Relaxed structures: InAs/In0.8125Al0.1875As0.6875P0.3125 on InP(001)

Each layer is strained to the substrate's lattice, and an alloy is one quasirandom cell.

A superlattice of the two layers (Al5As42In43P6), relaxed in r2SCAN:
96
Lattice="8.3226 0 0 0 8.3226 0 0 0 36.9191" pbc="T T T"
In 8.321 8.309 0.738
In 4.179 4.184 0.818
In 8.31 4.176 0.81
In 4.168 8.302 0.785
As 2.07 8.302 2.339
As 6.257 0.002 2.351
As 2.081 4.182 2.366
As 6.247 4.161 2.398
In 2.08 2.075 3.912
In 6.246 2.069 3.948
In 6.248 6.256 3.947
In 2.078 6.249 3.952
As 0.012 2.078 5.511
As 4.153 2.077 5.509
As 0.001 6.245 5.526
As 4.164 6.247 5.521
In 0.003 0.004 7.094
In 4.16 0.003 7.095
In 0.003 4.157 7.093
In 4.16 4.159 7.093
As 2.08 0 8.67
As 6.244 0.001 8.666
As 2.079 4.161 8.675
As 6.245 4.16 8.671
In 2.075 2.075 10.247
In 6.247 2.076 10.246
In 2.075 6.247 10.249
In 6.247 6.246 10.247
As 4.161 2.072 11.81
As 8.321 2.062 11.831
As 0 6.257 11.838
As 4.16 6.25 11.815
In 4.162 0.003 13.399
In 8.319 0.002 13.446
In 0.004 4.156 13.384
In 4.154 4.158 13.37
As 6.233 4.158 14.935
As 2.104 0.013 15.004
As 6.216 0.003 15.011
As 2.085 4.146 14.952
In 2.107 6.219 16.53
In 6.209 6.207 16.543
In 2.11 2.103 16.58
In 6.208 2.117 16.551
As 8.305 2.097 18.092
As 0.003 6.225 18.057
As 4.174 2.201 18.201
As 4.151 6.118 18.163
In 4.178 8.306 19.606
In 8.297 8.308 19.609
In 0.017 4.177 19.668
Al 4.131 4.176 19.675
As 2.077 0.018 21.129
P 2.179 4.154 21.05
As 6.138 4.256 21.142
As 6.237 8.222 21.209
In 2.103 2.146 22.635
In 6.228 2.089 22.645
In 2.103 6.189 22.589
Al 6.222 6.23 22.63
As 8.235 6.237 24.042
As 4.251 6.25 24.088
As 0 2.08 24.195
As 4.167 2.073 24.228
In 4.203 4.205 25.707
In 8.281 4.212 25.683
In 0.005 8.266 25.724
In 4.15 8.277 25.748
As 2.073 4.175 27.193
P 2.078 8.297 27.222
As 6.251 4.28 27.315
As 6.237 8.205 27.339
In 2.062 2.049 28.712
In 6.261 2.099 28.749
In 2.095 6.26 28.745
Al 6.229 6.221 28.804
P 8.232 6.24 30.095
P 0.004 2.081 30.21
P 4.25 6.141 30.177
As 4.159 2.18 30.298
In 0.012 4.2 31.629
In 4.206 8.245 31.645
In 8.277 8.285 31.61
Al 4.148 4.248 31.652
P 2.181 4.21 33.005
As 6.148 4.277 33.124
As 2.071 8.303 33.117
As 6.253 8.22 33.256
In 2.112 2.164 34.545
In 6.226 2.122 34.637
In 2.094 6.183 34.621
Al 6.235 6.211 34.653
As 0.033 2.117 36.137
As 4.258 6.227 36.107
As 8.233 6.206 36.083
As 4.14 2.097 36.186
